Relaxed structures from a DFT study of the aqueous oxidation of the Ge-Si bond of Ge(SiH3)(OH)2-SiH3 (a cluster model of SiGe) by H2O2; 3 further explicit waters, multistep oxidation

They can include metastable forms and fragments. Learned potentials proposed many of the starting structures.

The reactants' complex (1 Ge, 16 H, 7 O and 2 Si atoms, singlet), relaxed in B3LYP-D4 in a continuum of water:
26
pbc="F F F"
O 1.011 0.989 0.088
Ge 1.241 -0.834 0.114
O -0.403 -1.443 0.64
Si 2.67 -1.413 1.957
Si 1.704 -1.434 -2.169
O -1.286 0.144 2.637
O -0.733 1.427 2.278
O -2.142 -0.96 -1.416
O -2.597 2.38 0.612
O -1.091 1.578 -1.532
H 0.544 1.253 0.914
H -1.067 -1.348 -0.092
H 2.088 -0.841 3.197
H 2.757 -2.89 2.072
H 4.021 -0.847 1.722
H 1.601 -2.908 -2.299
H 0.722 -0.77 -3.06
H 3.079 -0.994 -2.509
H -1.932 -1.477 -2.209
H -0.974 -0.456 1.9
H -1.805 -0.052 -1.604
H -2.126 2.207 -0.24
H -2.718 3.341 0.648
H -1.457 1.83 1.714
H -0.242 1.427 -1.04
H -0.865 2.09 -2.323

The products' complex (1 Ge, 16 H, 7 O and 2 Si atoms, singlet), relaxed in B3LYP-D4 in a continuum of water:
26
pbc="F F F"
O 1.104 1.751 -1.339
Ge 0.616 0.927 0.161
O -1.158 1.175 0.313
Si 1.928 1.531 2.065
Si 1.556 -1.775 -1.284
O -2.507 0.175 -1.834
O 0.771 -0.864 -0.149
O -1.967 0.024 2.627
O -0.451 0.995 -3.438
O -0.329 -2.108 2.096
H 0.545 1.499 -2.124
H -2.099 0.541 -1.01
H 1.772 2.984 2.302
H 3.337 1.185 1.768
H 1.416 0.745 3.209
H 0.907 -1.641 -2.612
H 1.48 -3.186 -0.837
H 2.977 -1.362 -1.401
H -3.326 0.678 -1.958
H -1.399 -0.782 2.533
H -1.243 0.665 -2.942
H -1.624 0.485 3.408
H -0.052 0.2 -3.824
H -1.5 0.812 1.176
H -0.821 -2.899 1.828
H 0.065 -1.757 1.265

An intermediate (1 Ge, 16 H, 7 O and 2 Si atoms, singlet), relaxed in B3LYP-D4 in a continuum of water:
26
pbc="F F F"
O 0.081 -1.381 1.289
Ge 0.641 0.468 1.511
O -1.077 1.246 1.757
Si 1.361 0.298 3.858
Si 1.504 1.06 -1.045
O 1.364 0.604 -3.65
O 2.053 1.454 -2.688
O -0.093 -1.724 -2.907
O -2.662 0.614 -0.301
O -1.421 -1.622 -0.655
H -0.349 -1.773 2.065
H -1.501 1.021 2.599
H 2.596 -0.529 3.979
H 1.68 1.642 4.419
H 0.327 -0.317 4.744
H 1.895 -0.368 -1.002
H 2.402 2.08 -0.46
H 0.061 1.347 -1.21
H 0.737 1.223 -4.068
H -3.572 0.501 0.011
H -0.692 -1.886 -3.653
H -1.967 -0.761 -0.602
H 0.407 -0.913 -3.149
H -2.134 0.905 0.5
H -0.74 -1.565 0.184
H -0.901 -1.623 -1.524

An intermediate (1 Ge, 16 H, 7 O and 2 Si atoms, singlet), relaxed in B3LYP-D4 in a continuum of water:
26
pbc="F F F"
O -0.782 -1.231 -1.755
Ge -0.868 0.405 -0.903
O 1.105 0.882 -1.188
Si -1.671 1.729 -2.796
Si -1.821 0.418 1.671
O 0.214 -0.596 3.217
O -0.189 -0.196 1.836
O 1.778 1.735 1.227
O 2.527 -1.325 -1.235
O 0.693 -2.486 0.435
H -0.441 -1.898 -1.13
H 1.452 1.295 -0.34
H -3.138 1.556 -2.984
H -1.409 3.175 -2.56
H -0.989 1.331 -4.059
H -2.056 1.873 1.486
H -2.905 -0.408 1.073
H -2.104 0.248 3.153
H -0.6 -0.411 3.734
H 0.83 -3.257 1.006
H 1.176 1.057 1.602
H 2.668 1.472 1.507
H 1.658 0.04 -1.299
H 2.518 -1.79 -2.086
H 0.407 -1.757 1.026
H 1.946 -1.86 -0.639

An intermediate (1 Ge, 16 H, 7 O and 2 Si atoms, singlet), relaxed in B3LYP-D4 in a continuum of water:
26
pbc="F F F"
O -0.321 -1.51 -0.53
Ge -1.354 -0.791 -1.964
O -1.179 1.2 -1.306
Si 0.633 -0.579 -3.465
Si 1.593 0.128 2.652
O 1.991 -0.948 0.374
O 1.753 0.35 0.985
O -2.051 -1.535 1.704
O -2.146 1.182 1.166
O 1.241 2.219 -0.948
H -0.907 -1.648 0.245
H -0.257 1.586 -1.223
H 1.932 -0.225 -2.816
H 0.865 -1.876 -4.174
H 0.414 0.433 -4.544
H 0.444 -0.758 2.937
H 2.839 -0.452 3.2
H 1.365 1.506 3.141
H 1.063 -1.165 -0.021
H -3.05 1.512 1.282
H -2.873 -2.05 1.675
H -1.636 -1.762 2.552
H -1.585 1.257 -0.39
H -2.183 0.226 1.406
H 1.544 1.589 -0.255
H 1.863 2.109 -1.684
